Relaxed structures: Sc2TiRh5B2

In Sc2TiRh5B2, one B atom in 8 was replaced by C, P or Se. All runs used one cell of 40 atoms, in which the atoms and the lattice relaxed.

Sc2TiRh5B2 (P4/mbm), relaxed in r2SCAN+SOC:
{"group": "P4/mbm", "cell": {"a": 9.266, "c": 3.119}, "sites": [["B", "4g", 0.1221, 0.3779, 0], ["Rh", "2c", 0, 0.5, 0.5], ["Rh", "8j", 0.0714, 0.2175, 0.5], ["Sc", "4g", 0.1743, 0.6743, 0], ["Ti", "2a", 0, 0, 0]]}

C substituting for B in Sc2TiRh5B2 (P4/mbm), 1 in 8, relaxed in r2SCAN:
{"group": "Amm2", "cell": {"a": 6.239, "b": 13.104, "c": 13.084}, "sites": [["B", "2a", 0, 0, 0.1241], ["B", "2b", 0.5, 0, 0.1197], ["B", "2b", 0.5, 0, 0.8777], ["B", "4d", 0, 0.1217, 0.5003], ["B", "4e", 0.5, 0.1224, 0.4999], ["C", "2a", 0, 0, 0.8771], ["Rh", "4c", 0.2439, 0, 0.999], ["Rh", "4c", 0.2505, 0, 0.4999], ["Rh", "8f", 0.2466, 0.1043, 0.8238], ["Rh", "8f", 0.2501, 0.1773, 0.3944], ["Rh", "8f", 0.2504, 0.1767, 0.606], ["Rh", "8f", 0.2506, 0.1056, 0.1764], ["Sc", "2a", 0, 0, 0.3262], ["Sc", "2a", 0, 0, 0.6746], ["Sc", "2b", 0.5, 0, 0.3251], ["Sc", "2b", 0.5, 0, 0.6741], ["Sc", "4d", 0, 0.1758, 0.0003], ["Sc", "4e", 0.5, 0.1739, 0.0001], ["Ti", "4d", 0, 0.2487, 0.2495], ["Ti", "4e", 0.5, 0.2495, 0.7504]]}

C substituting for B in Sc2TiRh5B2 (P4/mbm), 1 in 8, relaxed in PBEsol:
{"group": "Amm2", "cell": {"a": 6.206, "b": 13.02, "c": 13.0}, "sites": [["B", "2a", 0, 0, 0.1245], ["B", "2b", 0.5, 0, 0.1195], ["B", "2b", 0.5, 0, 0.8778], ["B", "4d", 0, 0.1218, 0.5003], ["B", "4e", 0.5, 0.1225, 0.4999], ["C", "2a", 0, 0, 0.877], ["Rh", "4c", 0.2429, 0, 0.999], ["Rh", "4c", 0.2507, 0, 0.4998], ["Rh", "8f", 0.2453, 0.1045, 0.8236], ["Rh", "8f", 0.2502, 0.1775, 0.3942], ["Rh", "8f", 0.2506, 0.1769, 0.6063], ["Rh", "8f", 0.251, 0.1058, 0.1766], ["Sc", "2a", 0, 0, 0.3262], ["Sc", "2a", 0, 0, 0.6743], ["Sc", "2b", 0.5, 0, 0.3251], ["Sc", "2b", 0.5, 0, 0.6744], ["Sc", "4d", 0, 0.1759, 0.0004], ["Sc", "4e", 0.5, 0.1736, 0.9999], ["Ti", "4d", 0, 0.2486, 0.2494], ["Ti", "4e", 0.5, 0.2494, 0.7504]]}

C substituting for B in Sc2TiRh5B2 (P4/mbm), 1 in 8, relaxed in r2SCAN+SOC:
{"group": "Amm2", "cell": {"a": 6.24, "b": 13.102, "c": 13.082}, "sites": [["B", "2a", 0, 0, 0.1241], ["B", "2b", 0.5, 0, 0.1198], ["B", "2b", 0.5, 0, 0.8776], ["B", "4d", 0, 0.1218, 0.5003], ["B", "4e", 0.5, 0.1223, 0.4999], ["C", "2a", 0, 0, 0.8772], ["Rh", "4c", 0.2443, 0, 0.999], ["Rh", "4c", 0.2504, 0, 0.4999], ["Rh", "8f", 0.2466, 0.1043, 0.8238], ["Rh", "8f", 0.2501, 0.1773, 0.3944], ["Rh", "8f", 0.2504, 0.1767, 0.606], ["Rh", "8f", 0.2506, 0.1056, 0.1764], ["Sc", "2a", 0, 0, 0.3262], ["Sc", "2a", 0, 0, 0.6746], ["Sc", "2b", 0.5, 0, 0.3251], ["Sc", "2b", 0.5, 0, 0.6741], ["Sc", "4d", 0, 0.1757, 0.0003], ["Sc", "4e", 0.5, 0.174, 0.0001], ["Ti", "4d", 0, 0.2487, 0.2495], ["Ti", "4e", 0.5, 0.2495, 0.7504]]}

P substituting for B in Sc2TiRh5B2 (P4/mbm), 1 in 8, relaxed in r2SCAN:
{"group": "Amm2", "cell": {"a": 6.342, "b": 13.091, "c": 13.103}, "sites": [["B", "2a", 0, 0, 0.1196], ["B", "2b", 0.5, 0, 0.1267], ["B", "2b", 0.5, 0, 0.8786], ["B", "4d", 0, 0.1225, 0.499], ["B", "4e", 0.5, 0.1218, 0.4995], ["P", "2a", 0, 0, 0.8754], ["Rh", "4c", 0.2497, 0, 0.4993], ["Rh", "4c", 0.2658, 0, 0.0018], ["Rh", "8f", 0.2467, 0.1053, 0.1776], ["Rh", "8f", 0.2485, 0.1765, 0.6056], ["Rh", "8f", 0.2485, 0.1769, 0.3947], ["Rh", "8f", 0.2719, 0.1079, 0.8218], ["Sc", "2a", 0, 0, 0.3251], ["Sc", "2a", 0, 0, 0.669], ["Sc", "2b", 0.5, 0, 0.3264], ["Sc", "2b", 0.5, 0, 0.6703], ["Sc", "4d", 0, 0.1755, 0.0033], ["Sc", "4e", 0.5, 0.1778, 0.0018], ["Ti", "4d", 0, 0.2486, 0.7515], ["Ti", "4e", 0.5, 0.2466, 0.2487]]}

P substituting for B in Sc2TiRh5B2 (P4/mbm), 1 in 8, relaxed in PBEsol:
{"group": "Amm2", "cell": {"a": 6.308, "b": 13.012, "c": 13.019}, "sites": [["B", "2a", 0, 0, 0.1196], ["B", "2b", 0.5, 0, 0.1273], ["B", "2b", 0.5, 0, 0.8784], ["B", "4d", 0, 0.1225, 0.4991], ["B", "4e", 0.5, 0.1219, 0.4996], ["P", "2a", 0, 0, 0.8753], ["Rh", "4c", 0.2496, 0, 0.4993], ["Rh", "4c", 0.2655, 0, 0.0019], ["Rh", "8f", 0.2463, 0.1055, 0.1777], ["Rh", "8f", 0.2486, 0.1767, 0.6059], ["Rh", "8f", 0.2486, 0.177, 0.3944], ["Rh", "8f", 0.2712, 0.1083, 0.8216], ["Sc", "2a", 0, 0, 0.3254], ["Sc", "2a", 0, 0, 0.6693], ["Sc", "2b", 0.5, 0, 0.3265], ["Sc", "2b", 0.5, 0, 0.6703], ["Sc", "4d", 0, 0.1755, 0.003], ["Sc", "4e", 0.5, 0.1778, 0.0019], ["Ti", "4d", 0, 0.2488, 0.7514], ["Ti", "4e", 0.5, 0.2462, 0.2485]]}

P substituting for B in Sc2TiRh5B2 (P4/mbm), 1 in 8, relaxed in r2SCAN+SOC:
{"group": "Amm2", "cell": {"a": 6.343, "b": 13.091, "c": 13.103}, "sites": [["B", "2a", 0, 0, 0.1196], ["B", "2b", 0.5, 0, 0.1267], ["B", "2b", 0.5, 0, 0.8786], ["B", "4d", 0, 0.1225, 0.499], ["B", "4e", 0.5, 0.1217, 0.4995], ["P", "2a", 0, 0, 0.8754], ["Rh", "4c", 0.2497, 0, 0.4993], ["Rh", "4c", 0.2659, 0, 0.0018], ["Rh", "8f", 0.2468, 0.1053, 0.1776], ["Rh", "8f", 0.2485, 0.1765, 0.6056], ["Rh", "8f", 0.2485, 0.1769, 0.3947], ["Rh", "8f", 0.2719, 0.1079, 0.8218], ["Sc", "2a", 0, 0, 0.3251], ["Sc", "2a", 0, 0, 0.6691], ["Sc", "2b", 0.5, 0, 0.3264], ["Sc", "2b", 0.5, 0, 0.6703], ["Sc", "4d", 0, 0.1755, 0.0033], ["Sc", "4e", 0.5, 0.1779, 0.0018], ["Ti", "4d", 0, 0.2487, 0.7515], ["Ti", "4e", 0.5, 0.2466, 0.2487]]}

Se substituting for B in Sc2TiRh5B2 (P4/mbm), 1 in 8, relaxed in r2SCAN:
{"group": "Amm2", "cell": {"a": 6.416, "b": 13.081, "c": 13.098}, "sites": [["B", "2a", 0, 0, 0.121], ["B", "2b", 0.5, 0, 0.1278], ["B", "2b", 0.5, 0, 0.8789], ["B", "4d", 0, 0.1228, 0.4983], ["B", "4e", 0.5, 0.1216, 0.499], ["Rh", "4c", 0.2504, 0, 0.4991], ["Rh", "4c", 0.2744, 0, 0.0032], ["Rh", "8f", 0.2428, 0.1053, 0.1781], ["Rh", "8f", 0.2476, 0.1763, 0.6055], ["Rh", "8f", 0.2477, 0.1766, 0.395], ["Rh", "8f", 0.2833, 0.1109, 0.8206], ["Sc", "2a", 0, 0, 0.3261], ["Sc", "2a", 0, 0, 0.6655], ["Sc", "2b", 0.5, 0, 0.3259], ["Sc", "2b", 0.5, 0, 0.6686], ["Sc", "4d", 0, 0.1762, 0.0055], ["Sc", "4e", 0.5, 0.1797, 0.0033], ["Se", "2a", 0, 0, 0.8726], ["Ti", "4d", 0, 0.2489, 0.7518], ["Ti", "4e", 0.5, 0.2451, 0.2484]]}

Se substituting for B in Sc2TiRh5B2 (P4/mbm), 1 in 8, relaxed in PBEsol:
{"group": "Amm2", "cell": {"a": 6.383, "b": 12.998, "c": 13.008}, "sites": [["B", "2a", 0, 0, 0.1199], ["B", "2b", 0.5, 0, 0.1287], ["B", "2b", 0.5, 0, 0.8786], ["B", "4d", 0, 0.1228, 0.4985], ["B", "4e", 0.5, 0.1217, 0.4992], ["Rh", "4c", 0.25, 0, 0.4991], ["Rh", "4c", 0.2744, 0, 0.0032], ["Rh", "8f", 0.2423, 0.1055, 0.1782], ["Rh", "8f", 0.2478, 0.1764, 0.6058], ["Rh", "8f", 0.2479, 0.1768, 0.3947], ["Rh", "8f", 0.2827, 0.1111, 0.8204], ["Sc", "2a", 0, 0, 0.326], ["Sc", "2a", 0, 0, 0.6663], ["Sc", "2b", 0.5, 0, 0.3261], ["Sc", "2b", 0.5, 0, 0.6685], ["Sc", "4d", 0, 0.1762, 0.005], ["Sc", "4e", 0.5, 0.1796, 0.0034], ["Se", "2a", 0, 0, 0.873], ["Ti", "4d", 0, 0.2488, 0.7518], ["Ti", "4e", 0.5, 0.2444, 0.2481]]}

Se substituting for B in Sc2TiRh5B2 (P4/mbm), 1 in 8, relaxed in r2SCAN+SOC:
{"group": "Amm2", "cell": {"a": 6.416, "b": 13.082, "c": 13.098}, "sites": [["B", "2a", 0, 0, 0.121], ["B", "2b", 0.5, 0, 0.1277], ["B", "2b", 0.5, 0, 0.879], ["B", "4d", 0, 0.1228, 0.4983], ["B", "4e", 0.5, 0.1216, 0.4991], ["Rh", "4c", 0.2505, 0, 0.499], ["Rh", "4c", 0.2745, 0, 0.0032], ["Rh", "8f", 0.2428, 0.1053, 0.1781], ["Rh", "8f", 0.2475, 0.1763, 0.6055], ["Rh", "8f", 0.2477, 0.1766, 0.395], ["Rh", "8f", 0.2833, 0.1109, 0.8206], ["Sc", "2a", 0, 0, 0.3261], ["Sc", "2a", 0, 0, 0.6655], ["Sc", "2b", 0.5, 0, 0.3258], ["Sc", "2b", 0.5, 0, 0.6686], ["Sc", "4d", 0, 0.1763, 0.0054], ["Sc", "4e", 0.5, 0.1797, 0.0033], ["Se", "2a", 0, 0, 0.8726], ["Ti", "4d", 0, 0.2489, 0.7518], ["Ti", "4e", 0.5, 0.245, 0.2483]]}
